Relaxed point defects in Ag2CdGeTeSe3 (P1)

Each is one defect in a periodic cell, named by the atoms that it adds and removes. Nearby atoms may have rearranged, and its site needn't be the most stable one. Unless it was free, the lattice is the bulk crystal's, which may come from another functional.

One Se vacancy (Ag12Cd6Ge6Se17Te6, charge +2), loosely relaxed in r2SCAN+rVV10:
47
Lattice="3.06 9.2574 5.6989 -3.0387 -9.3398 5.8191 12.0718 0.042 0.0218" pbc="T T T"
Se 4.595 -1.481 1.14
Se 10.544 -1.635 1.319
Te 1.598 1.605 1.482
Te 7.557 1.913 1.551
Cd 2.93 -0.368 2.938
Cd 8.923 -0.169 2.852
Ag 5.751 -2.94 3.005
Ag 11.958 3.246 2.995
Ag 5.561 3.195 3.148
Ag -0.502 -3.051 3.229
Se 10.75 1.258 4.197
Se 4.668 1.098 4.313
Se 4.596 -4.811 4.395
Se 7.494 4.534 4.395
Se 1.544 4.627 4.426
Se -1.469 -4.998 4.541
Se 1.325 -1.657 4.521
Se 7.455 -1.605 4.502
Ag 9.462 3.011 5.599
Ag 3.55 3.074 5.596
Ge 0.095 0.022 5.668
Ge 12.25 6.163 5.716
Ge 0.096 -6.292 5.808
Ge 6.076 -6.09 5.771
Ag 3.161 -3.132 5.794
Ge 6.151 -0.073 5.773
Ag 9.383 -2.957 5.897
Ag 8.633 -8.933 6.039
Ge 6.767 5.736 6.233
Se 1.423 1.706 6.693
Se 7.47 1.568 6.883
Se 7.596 -4.742 6.998
Se 1.421 -4.763 7.084
Te 10.665 4.831 7.25
Te 4.597 4.963 7.287
Te 4.611 -1.435 7.366
Te 10.565 -0.997 7.432
Cd -0.562 -3.48 8.158
Ag 3.122 0.676 8.204
Cd 12.116 2.883 8.642
Cd 6.118 -3.41 8.669
Cd 6.016 2.878 8.672
Ag 8.35 0.234 8.885
Se 7.753 -1.934 10.109
Se 10.271 1.643 10.052
Se 4.453 1.444 10.223
Ag 6.526 -0.004 11.349

One Se vacancy (Ag12Cd6Ge6Se17Te6, charge -2), loosely relaxed in r2SCAN+rVV10:
47
Lattice="3.06 9.2574 5.6989 -3.0387 -9.3398 5.8191 12.0718 0.042 0.0218" pbc="T T T"
Se 4.446 -1.559 1.23
Se 10.397 -1.616 1.275
Te 7.485 1.751 1.313
Te 1.535 1.818 1.59
Ag 5.849 -2.949 2.909
Cd 3.146 -0.07 2.94
Cd 8.96 -0.065 2.878
Ag -0.149 -2.937 2.976
Ag 11.623 3.335 3.034
Cd 8.799 5.28 3.288
Ag 6.718 3.468 3.471
Se 4.925 1.426 4.336
Se -1.273 -4.872 4.425
Se 4.61 -4.798 4.373
Se 10.64 1.34 4.409
Se 13.47 4.705 4.373
Se 1.498 -1.503 4.482
Se 7.43 -1.522 4.463
Ag 8.797 3.301 5.254
Ge 6.313 6.167 5.339
Ag 3.254 3.063 5.64
Ge 6.077 -6.162 5.692
Ag 9.234 -3.154 5.742
Ge 0.079 -0.019 5.72
Ge 12.111 6.161 5.671
Ge 6.133 -0.018 5.806
Ag -2.996 -9.231 5.862
Ge 0.144 -6.211 5.875
Ag 3.126 -3.166 5.939
Se 1.511 1.478 6.921
Se 7.387 -4.669 6.966
Se 7.544 1.513 6.984
Te 10.544 4.671 7.11
Te 4.68 4.903 7.085
Se 1.577 -4.883 7.298
Te 10.549 -1.308 7.302
Te 4.769 -1.516 7.465
Ag 2.8 -0.031 8.61
Cd 5.99 2.988 8.598
Cd 0.053 -3.207 8.689
Cd 12.18 2.979 8.655
Ag 8.583 0.077 8.943
Se 7.551 -2.092 9.975
Se 4.386 1.543 10.145
Se 10.455 1.565 10.105
Se 1.52 -1.659 10.204
Ag 6.206 -0.232 11.293

One Se vacancy (Ag12Cd6Ge6Se17Te6, charge -1, atomic moments summing to 0.7 μB), loosely relaxed in r2SCAN+rVV10:
47
Lattice="3.06 9.2574 5.6989 -3.0387 -9.3398 5.8191 12.0718 0.042 0.0218" pbc="T T T"
Se 10.462 -1.575 1.257
Te 1.53 1.785 1.553
Te 7.475 1.895 1.553
Cd 3.097 -0.195 2.822
Cd 8.947 -0.122 2.869
Ag 5.703 -2.93 2.975
Ag -0.297 -2.904 3.101
Ag 11.624 3.318 3.05
Ag 6.689 3.896 3.631
Se 4.923 1.349 4.171
Se -1.311 -4.958 4.415
Se 4.608 -4.873 4.394
Se 10.674 1.28 4.359
Se 13.458 4.685 4.409
Se 7.424 -1.569 4.451
Se 1.487 -1.538 4.48
Ag 9.023 3.356 5.179
Ge 6.15 5.931 5.415
Ag 3.361 2.948 5.567
Ag 9.313 -3.135 5.701
Ge 0.118 -0.019 5.717
Ge 6.126 -0.019 5.74
Ge 12.153 6.209 5.683
Ge 6.077 -6.166 5.786
Ge 0.156 -6.23 5.873
Ag 3.245 -3.153 5.906
Se 7.469 7.539 6.78
Se 1.504 1.485 6.937
Se 7.524 1.579 6.861
Se 7.43 -4.646 6.987
Te 10.53 4.744 7.114
Te 4.52 4.824 7.184
Se 1.588 -4.89 7.267
Te 10.572 -1.287 7.298
Te 4.726 -1.414 7.453
Cd -0.051 -3.317 8.605
Cd 5.978 2.906 8.598
Cd 12.065 2.918 8.645
Ag 2.694 0.053 8.742
Ag 8.594 0.165 8.779
Cd 5.876 -3.776 9.062
Se 1.571 -1.855 10.106
Se 7.623 -1.895 10.082
Se 4.425 1.489 10.204
Se 10.406 1.534 10.182
Ag 0.219 -0.052 11.43
Ag 6.274 -0.111 11.493

One Te vacancy (Ag12Cd6Ge6Se18Te5, charge +2), loosely relaxed in r2SCAN+rVV10:
47
Lattice="3.06 9.2574 5.6989 -3.0387 -9.3398 5.8191 12.0718 0.042 0.0218" pbc="T T T"
Se 4.457 -1.352 1.069
Se 10.561 -1.958 1.543
Te 7.608 1.789 1.514
Cd 8.971 -0.272 2.808
Ag 5.556 -2.85 2.889
Ag 5.774 3.212 3.046
Ag -0.292 -3.658 3.289
Cd 3.282 -0.682 3.287
Ag 11.564 3.405 3.292
Se 10.814 1.146 4.132
Se 4.729 -4.852 4.42
Se 7.313 -1.555 4.393
Se 4.639 1.274 4.371
Se 13.557 4.678 4.376
Se 1.245 -1.707 4.453
Se 7.392 4.707 4.466
Se 10.29 -5.096 4.887
Ge 0.463 -5.586 5.235
Ag 9.441 2.991 5.432
Ag 14.781 8.85 5.515
Ag 3.328 3.188 5.635
Ag 3.333 -2.978 5.662
Ge 0.107 -0.023 5.715
Ge 6.114 6.323 5.662
Ge 6.16 -6.151 5.846
Ag 9.15 -2.837 5.784
Ge 6.153 0.013 5.762
Ge 12.206 6.095 5.761
Se 1.514 1.53 6.851
Se 7.687 1.455 6.854
Se 1.577 -4.64 7.036
Se 7.565 -4.695 7.089
Te 10.498 4.802 7.207
Te 4.752 4.818 7.289
Te 4.632 -1.286 7.396
Te 10.578 -1.169 7.37
Cd 11.998 2.853 8.51
Cd -0.05 -3.217 8.586
Cd 6.319 2.857 8.559
Cd 6.026 -3.311 8.727
Ag 2.67 0.212 8.723
Ag 8.63 0.243 8.957
Se 1.618 -1.745 10.091
Se 4.407 1.699 10.067
Se 7.775 -1.88 10.179
Se 10.513 1.54 10.28
Ag 6.378 0.085 11.242

One Te vacancy (Ag12Cd6Ge6Se18Te5, charge -2), relaxed in r2SCAN+rVV10:
47
Lattice="3.06 9.2574 5.6989 -3.0387 -9.3398 5.8191 12.0718 0.042 0.0218" pbc="T T T"
Ag 0.312 0.501 0.37
Se 10.575 -1.583 1.109
Se 4.2 -1.415 1.435
Te 7.593 1.785 1.549
Cd 2.117 0.263 2.447
Ag 12.419 2.448 2.413
Cd 9.138 -0.193 2.856
Ag 5.742 -2.773 2.985
Ag -0.312 -2.875 3.064
Ag 5.664 3.282 3.148
Se 4.565 1.146 4.14
Se 13.444 4.563 4.206
Se -1.308 -4.9 4.364
Se 4.842 -4.902 4.355
Se 1.449 -1.469 4.426
Se 10.767 1.339 4.356
Se 7.436 4.788 4.438
Se 7.473 -1.495 4.488
Ag 3.284 3.008 5.494
Ag 3.221 -3.207 5.625
Ge 12.233 6.108 5.625
Ag 9.252 -3.196 5.723
Ge 6.051 0.043 5.664
Ag 9.244 3.015 5.681
Ag 9.166 9.213 5.699
Ge 6.185 -6.241 5.832
Ge 0.086 -0.052 5.755
Ge 6.109 6.292 5.76
Ge -0.128 -6.331 6.091
Se 1.524 -4.69 7.044
Se 1.519 1.413 6.991
Se 7.433 1.499 6.975
Se 7.702 -4.977 7.179
Te 4.616 -1.445 7.235
Te 4.543 4.788 7.21
Te 10.595 4.841 7.22
Te 10.608 -1.385 7.332
Cd 6.153 -3.356 8.639
Cd 0.117 -3.284 8.733
Cd 6.008 2.926 8.741
Cd 12.151 2.971 8.657
Ag 2.836 0.056 8.836
Ag 8.76 0.163 8.785
Se 7.689 -1.821 10.171
Se 10.568 1.505 10.234
Se 1.541 -1.674 10.337
Se 4.438 1.568 10.282

One Te vacancy (Ag12Cd6Ge6Se18Te5, charge +1, atomic moments summing to 0.7 μB), loosely relaxed in r2SCAN+rVV10:
47
Lattice="3.06 9.2574 5.6989 -3.0387 -9.3398 5.8191 12.0718 0.042 0.0218" pbc="T T T"
Se 4.463 -1.409 1.117
Se 10.498 -1.827 1.429
Te 7.613 1.843 1.541
Cd 8.943 -0.216 2.835
Ag 5.545 -2.907 2.953
Ag 5.764 3.203 3.16
Ag -0.627 -3.476 3.265
Cd 3.284 -0.782 3.342
Ag 11.531 3.456 3.269
Se 10.845 1.174 4.128
Se 4.671 -4.918 4.387
Se 7.354 -1.592 4.403
Se 4.628 1.221 4.378
Se 13.548 4.701 4.371
Se 1.18 -1.724 4.456
Se 7.442 4.682 4.509
Se -1.662 -5.273 4.92
Ge 0.743 -5.402 5.05
Ag 9.47 2.969 5.47
Ag 9.334 -2.924 5.632
Ag 3.369 3.199 5.642
Ag 3.237 -3.096 5.696
Ge 0.11 -0.01 5.732
Ge 12.165 6.118 5.718
Ge 6.117 6.277 5.688
Ge 6.158 -6.146 5.821
Ge 6.156 -0.036 5.759
Se 1.536 1.526 6.854
Se 7.627 1.464 6.857
Se 7.569 -4.667 7.032
Se 1.573 -4.66 7.187
Te 10.532 4.8 7.224
Te 4.581 -1.336 7.328
Te 10.544 -1.165 7.343
Te 4.657 4.911 7.348
Cd 6.132 2.791 8.536
Cd -0.047 -3.17 8.599
Cd 12.13 2.94 8.567
Cd 5.97 -3.351 8.664
Ag 2.763 0.291 8.751
Ag 8.601 0.234 8.946
Se 7.716 -1.904 10.119
Se 1.695 -1.731 10.077
Se 4.468 1.588 10.233
Se 10.497 1.574 10.203
Ag 11.809 -0.415 11.23
Ag 6.438 0.053 11.287

One Te vacancy (Ag12Cd6Ge6Se18Te5, charge -1, atomic moments summing to 0.7 μB), relaxed in r2SCAN+rVV10:
47
Lattice="3.06 9.2574 5.6989 -3.0387 -9.3398 5.8191 12.0718 0.042 0.0218" pbc="T T T"
Ag 6.069 -0.04 0.064
Ag 0.334 0.306 0.363
Se 10.526 -1.631 1.219
Se 4.284 -1.513 1.454
Te 7.543 1.809 1.559
Ag 12.81 2.477 2.185
Cd 2.37 0.17 2.451
Cd 9.152 -0.078 2.897
Ag 5.888 -2.872 2.985
Ag -0.262 -2.97 3.069
Ag 5.616 3.292 3.161
Se 4.527 1.159 4.161
Se 10.952 1.461 4.179
Se 13.451 4.685 4.204
Se -1.422 -4.884 4.405
Se 4.826 -4.891 4.406
Se 1.43 -1.478 4.381
Se 7.417 4.784 4.398
Se 7.498 -1.44 4.481
Ag 3.207 3.055 5.465
Ag 9.161 2.894 5.602
Ge 12.183 6.147 5.639
Ag 3.077 -3.257 5.65
Ge 0.113 0.026 5.678
Ge 6.028 0.022 5.684
Ag 9.109 -3.194 5.787
Ge 6.123 6.254 5.762
Ge 6.177 -6.249 5.868
Ge -0.283 -6.252 6.105
Se 1.536 1.436 6.985
Se 7.359 1.517 7.017
Se 1.371 -4.709 7.091
Te 10.569 4.743 7.137
Se 7.704 -5.006 7.215
Te 4.609 -1.525 7.208
Te 10.6 -1.317 7.215
Te 4.547 4.752 7.205
Cd 12.106 2.929 8.647
Cd 6.212 -3.35 8.67
Ag 8.832 0.183 8.731
Cd 0.086 -3.132 8.767
Ag 2.952 0.058 8.751
Cd 5.956 2.948 8.863
Se 7.695 -1.756 10.178
Se 1.63 -1.635 10.328
Se 10.587 1.474 10.309
Se 4.303 1.605 10.416

One Ag vacancy (Ag11Cd6Ge6Se18Te6, charge -1), loosely relaxed in r2SCAN+rVV10:
47
Lattice="3.06 9.2574 5.6989 -3.0387 -9.3398 5.8191 12.0718 0.042 0.0218" pbc="T T T"
Se 4.483 -1.577 1.219
Se 10.484 -1.541 1.259
Te 1.533 1.78 1.514
Te 7.477 2.028 1.669
Cd 8.89 -0.109 2.811
Cd 3.078 -0.097 2.941
Ag -0.308 -2.92 3.056
Ag 5.709 -2.933 3.06
Ag 11.711 3.292 3.099
Se 4.951 1.355 4.14
Se 7.267 4.612 4.239
Se 10.676 1.261 4.349
Se -1.338 -4.945 4.369
Se 4.654 -4.907 4.399
Se 13.512 4.695 4.435
Se 7.464 -1.567 4.481
Se 1.439 -1.526 4.46
Ag 3.427 2.955 5.545
Ag 9.183 3.188 5.48
Ag 9.365 -3.095 5.73
Ge 0.112 -0.003 5.729
Ge 6.121 -0.006 5.698
Ge 6.192 6.167 5.669
Ge 12.193 6.198 5.721
Ge 0.119 -6.207 5.818
Ge 6.094 -6.177 5.849
Ag 3.133 -3.238 5.82
Ag 3.325 -9.204 5.863
Se 1.507 1.511 6.925
Se 7.521 -4.669 7.029
Se 7.539 1.462 6.952
Se 1.585 -4.976 7.184
Te 4.581 4.825 7.213
Te 10.598 4.808 7.229
Te 4.555 -1.34 7.268
Te 10.662 -1.309 7.363
Cd 0.052 -3.401 8.592
Cd 6.034 2.87 8.611
Cd 5.976 -3.317 8.702
Cd 12.054 2.888 8.663
Ag 2.663 0.134 8.801
Ag 8.682 0.115 8.838
Se 1.655 -1.876 10.119
Se 7.642 -1.838 10.199
Se 4.44 1.498 10.207
Se 10.431 1.531 10.243
Ag 0.257 -0.09 11.412

One Cd vacancy (Ag12Cd5Ge6Se18Te6, charge -2), loosely relaxed in r2SCAN+rVV10:
47
Lattice="3.06 9.2574 5.6989 -3.0387 -9.3398 5.8191 12.0718 0.042 0.0218" pbc="T T T"
Se 10.527 -1.551 1.191
Se 4.453 -1.593 1.311
Te 1.47 1.673 1.343
Te 7.563 1.835 1.544
Cd 9.035 -0.171 2.877
Cd 2.957 -0.1 2.919
Ag 5.827 -2.981 3.038
Ag -0.251 -2.945 3.004
Ag 5.702 3.423 2.959
Ag 12.054 3.256 3.174
Se 13.619 5.095 4.086
Se 4.7 1.358 4.329
Se -1.397 -4.86 4.422
Se 10.724 1.335 4.352
Se 4.624 -4.825 4.483
Se 1.383 -1.499 4.488
Se 7.473 -1.529 4.531
Se 7.484 4.673 4.457
Ag 3.02 3.254 5.398
Ge 12.218 6.207 5.6
Ag 9.273 3.054 5.718
Ge 6.129 6.241 5.668
Ag 3.085 -9.267 5.812
Ge 0.08 -6.161 5.816
Ge 6.131 -6.184 5.79
Ge 0.046 -0.001 5.811
Ge 6.07 -0.014 5.753
Ag 9.346 -3.009 5.93
Ag 2.953 -3.32 5.976
Se 1.563 1.484 6.945
Se 7.514 1.411 7.009
Se 7.555 -4.773 7.092
Se 1.07 -4.614 7.247
Te 4.579 4.78 7.172
Te 10.715 4.823 7.231
Te 4.468 -1.351 7.305
Te 11.063 -1.571 7.526
Ag 8.963 -0.21 8.485
Cd 6.094 2.938 8.637
Cd 6.025 -3.278 8.657
Cd 12.147 2.878 8.687
Ag 2.525 0.061 8.987
Se 1.611 -2.167 9.912
Se 10.373 1.519 10.12
Se 4.395 1.571 10.144
Se 7.62 -1.766 10.182
Ag 0.32 -0.263 11.154

One Ge vacancy (Ag12Cd6Ge5Se18Te6, charge -4), loosely relaxed in r2SCAN+rVV10:
47
Lattice="3.06 9.2574 5.6989 -3.0387 -9.3398 5.8191 12.0718 0.042 0.0218" pbc="T T T"
Ag 0.343 0.201 0.155
Se 10.536 -1.465 1.111
Se 4.449 -1.583 1.344
Te 1.885 2.032 1.341
Te 7.582 1.79 1.531
Cd 2.706 -0.094 2.792
Ag 11.916 3.008 2.849
Cd 9.053 -0.173 2.87
Ag 5.637 3.385 3.007
Ag -0.699 -2.896 3.093
Ag 5.685 -2.936 3.167
Se 4.668 -5.002 4.339
Se 4.665 1.263 4.279
Se 13.479 4.672 4.312
Se -1.181 -5.003 4.382
Se 1.315 -1.593 4.445
Se 10.69 1.289 4.407
Se 7.453 4.679 4.437
Se 7.475 -1.521 4.506
Ag 9.486 -3.141 5.517
Ag 3.249 3.077 5.643
Ge 6.11 0.039 5.721
Ag 9.262 3.053 5.68
Ge 12.224 6.182 5.66
Ge 6.134 -6.216 5.787
Ag 3.148 -3.341 5.821
Ge 0.1 -0.047 5.781
Ge 6.144 6.18 5.791
Se 1.404 -4.817 6.912
Se 7.543 -4.735 7.01
Se 1.484 1.422 7.034
Se 7.444 1.538 7.002
Te 4.515 -1.411 7.161
Te 10.578 4.892 7.214
Te 4.525 4.869 7.348
Te 10.629 -1.383 7.365
Cd 0.238 -3.385 8.631
Cd 5.98 -3.318 8.606
Cd 12.183 3.128 8.708
Ag 8.729 0.157 8.798
Cd 5.805 2.725 8.766
Ag 2.927 0.118 8.896
Se 7.676 -1.865 10.097
Se 10.51 1.574 10.16
Se 1.663 -1.804 10.259
Se 4.376 1.534 10.452
Ag 6.213 -0.044 11.256

One Ge vacancy (Ag12Cd6Ge5Se18Te6, charge -3, atomic moments summing to 0.7 μB), loosely relaxed in r2SCAN+rVV10:
47
Lattice="3.06 9.2574 5.6989 -3.0387 -9.3398 5.8191 12.0718 0.042 0.0218" pbc="T T T"
Se 10.525 -1.433 1.094
Se 4.481 -1.587 1.338
Te 1.873 2.033 1.34
Te 7.593 1.776 1.538
Cd 2.847 -0.05 2.825
Cd 9.074 -0.167 2.906
Ag 11.945 3.078 2.862
Ag 5.694 3.403 3.03
Ag -0.743 -2.887 3.06
Ag 5.714 -2.977 3.157
Se 4.696 1.295 4.324
Se -1.144 -4.991 4.38
Se 4.643 -4.996 4.375
Se 1.319 -1.564 4.379
Se 10.736 1.315 4.389
Se 13.481 4.693 4.398
Se 7.467 -1.538 4.497
Se 7.458 4.693 4.458
Ag 9.464 -3.17 5.525
Ge 6.083 -0.03 5.738
Ag 9.201 2.993 5.694
Ag 3.234 3.06 5.711
Ge 12.201 6.214 5.68
Ag -2.672 -9.112 5.778
Ge 6.124 -6.207 5.809
Ag 2.931 -3.428 5.763
Ge 0.119 -0.037 5.771
Ge 6.14 6.198 5.804
Se 1.243 -4.937 7.016
Se 7.55 -4.723 7.008
Se 7.429 1.458 7.02
Te 4.458 -1.512 7.134
Se 1.482 1.414 7.053
Te 10.564 4.866 7.181
Te 10.623 -1.385 7.321
Te 4.521 4.892 7.362
Cd 6.004 -3.323 8.632
Cd 0.146 -3.352 8.69
Cd 5.817 2.753 8.734
Cd 12.201 3.179 8.707
Ag 8.807 0.155 8.812
Ag 2.998 0.138 8.852
Se 7.701 -1.849 10.083
Se 1.703 -1.789 10.211
Se 10.534 1.621 10.16
Se 4.414 1.547 10.435
Ag 6.219 -0.037 11.229

One interstitial Se atom (Ag12Cd6Ge6Se19Te6, charge -2), loosely relaxed in r2SCAN+rVV10:
49
Lattice="3.06 9.2574 5.6989 -3.0387 -9.3398 5.8191 12.0718 0.042 0.0218" pbc="T T T"
Ag 0.108 0.284 0.318
Se 4.579 -1.667 1.124
Se 10.67 -1.476 1.451
Te 7.624 1.823 1.687
Te 1.76 1.918 1.67
Cd 2.897 -0.425 2.688
Ag 5.859 -2.975 2.999
Ag -0.254 -3.072 3.096
Cd 9.202 -0.102 3.078
Ag 5.369 3.093 3.201
Ag 12.052 3.429 3.19
Se 6.862 5.243 3.746
Se -1.427 -5.043 4.271
Se 4.545 0.981 4.309
Ag 8.073 2.73 4.294
Se 7.501 -1.604 4.442
Se 11.044 1.21 4.429
Se 1.603 -1.807 4.484
Se 4.714 -4.885 4.604
Se 1.649 4.819 4.65
Se 10.117 4.267 4.955
Ag 3.405 3.031 5.532
Ge 6.001 6.344 5.605
Ge 0.133 -6.171 5.711
Ag 9.341 -3.215 5.713
Ge 0.302 -0.217 5.7
Ge 6.135 -0.114 5.721
Ge 6.213 -6.128 5.98
Ag 3.329 -3.168 5.974
Ge 12.08 6.268 6.073
Se 7.562 1.528 6.637
Se 1.627 1.358 6.94
Se 1.468 -4.735 7.058
Se 7.57 -4.627 7.188
Te 4.73 4.781 7.236
Te 10.712 -1.422 7.268
Te 4.79 -1.446 7.433
Te 9.76 3.994 7.449
Cd 12.034 2.789 8.445
Ag 9.022 0.42 8.482
Cd 6.348 2.909 8.59
Cd 0.117 -3.238 8.832
Ag 2.896 0.017 8.766
Cd 6.394 -3.032 9.129
Se 4.555 1.6 10.121
Se 8.098 -1.378 10.192
Se 1.48 -1.48 10.337
Se 10.519 1.6 10.352
Ag 6.283 0.016 11.434

One interstitial Se atom (Ag12Cd6Ge6Se19Te6, charge -1, atomic moments summing to 0.7 μB), loosely relaxed in r2SCAN+rVV10:
49
Lattice="3.06 9.2574 5.6989 -3.0387 -9.3398 5.8191 12.0718 0.042 0.0218" pbc="T T T"
Ag 12.139 0.274 0.235
Se 4.583 -1.656 1.197
Se 10.615 -1.442 1.43
Te 1.637 1.906 1.613
Te 7.583 1.854 1.647
Cd 2.87 -0.358 2.683
Ag 6.108 -3.044 2.827
Ag -0.222 -3.04 3.003
Cd 9.159 -0.061 3.053
Ag 5.451 3.17 3.25
Ag 12.183 3.254 3.516
Se 7.015 5.257 3.793
Se -1.408 -4.94 4.294
Se 4.547 1.021 4.253
Ag 8.013 2.695 4.299
Se 7.518 -1.599 4.43
Se 4.797 -4.817 4.532
Se 1.583 -1.78 4.453
Se 10.938 1.173 4.559
Se 13.675 4.905 4.795
Se 10.085 4.274 4.887
Ag 3.403 3.002 5.543
Ge 6.071 6.335 5.634
Ge 0.09 -6.132 5.744
Ge 0.305 -0.242 5.74
Ge 6.085 -0.128 5.669
Ag 9.24 -3.222 5.782
Ag 3.236 -3.268 5.92
Ge 6.211 -6.101 5.969
Ge 11.961 6.375 6.083
Se 7.481 1.525 6.628
Se 1.661 1.331 6.949
Se 1.411 -4.72 7.127
Te 4.738 4.773 7.206
Se 7.67 -4.78 7.277
Te 4.726 -1.489 7.329
Te 10.696 -1.442 7.287
Te 9.851 3.86 7.369
Ag 9.034 0.438 8.41
Cd 12.16 2.779 8.528
Cd 6.34 2.925 8.64
Ag 2.973 0.01 8.771
Cd 0.054 -3.219 8.899
Cd 6.5 -2.96 8.922
Se 8.051 -1.314 10.172
Se 4.528 1.645 10.168
Se 1.55 -1.522 10.33
Se 10.493 1.622 10.305
Ag 6.21 -0.016 11.474

One interstitial Te atom (Ag12Cd6Ge6Se18Te7, charge -2), loosely relaxed in r2SCAN+rVV10:
49
Lattice="3.06 9.2574 5.6989 -3.0387 -9.3398 5.8191 12.0718 0.042 0.0218" pbc="T T T"
Se 4.529 -1.649 1.187
Te 7.946 1.474 1.742
Te 1.744 1.607 1.792
Ag 0.082 -2.543 2.609
Ag 5.735 2.562 2.769
Cd 2.968 -0.578 3.013
Ag 11.638 2.834 3.01
Ag 5.637 -3.061 3.095
Cd 9.267 -0.927 3.137
Se 9.997 -3.677 3.624
Se 7.235 4.538 4.227
Se 13.321 4.578 4.278
Se 10.621 0.953 4.48
Se 4.408 1.23 4.481
Se 4.586 -4.967 4.554
Se 7.171 -1.58 4.651
Se 1.514 -7.662 4.832
Se 1.37 -1.722 4.775
Ge 1.021 -5.175 5.035
Ag 9.238 3.042 5.196
Te -1.54 -5.651 5.564
Ge 6.179 6.123 5.646
Ge 12.13 6.189 5.561
Ag -2.664 -9.123 5.745
Ag 3.054 3.191 5.676
Ge 5.97 0.068 5.84
Ge 6.086 -6.242 5.918
Ge 0.116 -0.053 5.969
Ag 3.505 -3.1 6.102
Ag 9.156 -2.963 6.061
Se 13.531 7.841 6.514
Se 7.556 1.526 6.862
Te 10.321 4.852 6.891
Se 7.415 -4.781 7.228
Se 1.411 1.578 7.175
Te 4.685 4.749 7.243
Se 1.796 -4.742 7.339
Te 10.635 -1.294 7.614
Te 4.445 -1.044 7.599
Cd 5.751 -3.296 8.595
Cd 11.868 3.241 8.582
Cd 0.031 -3.451 8.696
Cd 6.093 2.654 8.701
Ag 8.585 0.279 8.919
Ag 2.54 0.512 9.303
Se 7.609 -1.894 9.972
Se 1.679 -1.86 10.163
Se 10.467 1.651 10.182
Ag 6.47 -0.021 11.438

One interstitial Te atom (Ag12Cd6Ge6Se18Te7, charge -1, atomic moments summing to 0.6 μB), loosely relaxed in r2SCAN+rVV10:
49
Lattice="3.06 9.2574 5.6989 -3.0387 -9.3398 5.8191 12.0718 0.042 0.0218" pbc="T T T"
Se 10.566 -1.569 1.035
Se 4.481 -1.627 1.174
Te 7.616 1.642 1.557
Te 1.864 1.469 1.721
Cd 9.064 -0.402 2.827
Ag -0.199 -2.9 2.943
Ag 11.835 2.84 2.89
Ag 5.438 -2.925 3.202
Cd 3.03 -0.661 3.154
Ag 5.7 2.881 3.189
Se 9.875 -4.242 3.89
Se 13.379 4.616 4.249
Se 4.636 -5.066 4.372
Se 7.228 -1.459 4.44
Se 10.629 1.095 4.39
Se 7.396 4.581 4.389
Se 4.44 1.182 4.546
Se 1.315 -1.778 4.768
Ge 1.134 -5.18 5.086
Ag 9.36 3.056 5.494
Ag 3.107 3.214 5.607
Ge 12.191 6.178 5.594
Ge 6.131 6.138 5.665
Ag -2.722 -9.182 5.759
Ge 0.057 -0.063 5.849
Ge 6.081 0.067 5.848
Ge 6.091 -6.239 5.858
Ag 3.739 -3.122 5.879
Ag 8.877 -2.803 5.962
Te -1.311 -5.318 6.101
Se 7.589 1.544 6.914
Se 1.391 1.539 7.027
Te 10.365 5.029 7.04
Se 7.425 -4.81 7.188
Se 2.029 -4.626 7.339
Te 4.635 4.771 7.253
Te 10.604 -1.314 7.49
Te 4.531 -1.126 7.518
Cd 11.684 2.976 8.393
Cd 0.09 -3.424 8.597
Cd 5.848 -3.309 8.65
Cd 5.927 2.601 8.621
Ag 8.661 0.232 8.875
Ag 2.5 0.432 9.1
Se 7.691 -1.89 9.995
Se 1.663 -1.848 10.14
Se 10.492 1.551 10.244
Se 4.428 1.568 10.465
Ag 6.322 -0.1 11.3

One interstitial Ag atom (Ag13Cd6Ge6Se18Te6, charge +1), loosely relaxed in r2SCAN+rVV10:
49
Lattice="3.06 9.2574 5.6989 -3.0387 -9.3398 5.8191 12.0718 0.042 0.0218" pbc="T T T"
Se 10.519 -1.505 1.145
Se 4.502 -1.593 1.223
Ag 4.753 1.309 1.398
Te 1.56 1.872 1.579
Te 7.661 1.875 1.653
Cd 2.82 -0.343 2.898
Cd 9.007 -0.276 2.909
Ag -0.451 -2.888 3.017
Ag 11.625 3.319 3.128
Ag 5.503 3.398 3.137
Ag 5.611 -2.912 3.159
Se -1.519 -4.865 4.327
Se 4.648 1.181 4.299
Se 10.733 1.207 4.316
Se 4.646 -4.956 4.419
Se 7.414 4.614 4.428
Se 1.324 -1.656 4.539
Se 7.415 -1.582 4.523
Se 13.496 4.605 4.466
Ag 3.372 3.053 5.622
Ag 9.424 3.089 5.574
Ge -0.027 -6.066 5.726
Ag 3.391 -3.072 5.724
Ge 6.139 6.165 5.712
Ge 12.219 6.173 5.71
Ge 6.166 -6.172 5.806
Ag 9.341 -3.034 5.801
Ge 0.098 -0.03 5.787
Ge 6.168 0.001 5.777
Ag 9.821 9.111 5.762
Se 1.494 1.5 6.949
Se 7.548 1.549 6.925
Se 1.431 -4.635 6.971
Se 7.498 -4.66 7.05
Te 4.564 4.863 7.301
Te 10.562 4.924 7.255
Te 4.519 -1.209 7.366
Te 10.564 -1.218 7.418
Cd 5.862 -3.302 8.62
Cd 6.022 2.867 8.616
Cd 11.957 2.892 8.562
Cd -0.13 -3.328 8.662
Ag 2.525 0.18 8.917
Ag 8.59 0.263 8.91
Se 7.77 -1.968 9.996
Se 1.64 -1.921 10.115
Se 10.478 1.514 10.242
Se 4.342 1.592 10.219
Ag 0.397 -0.016 11.417
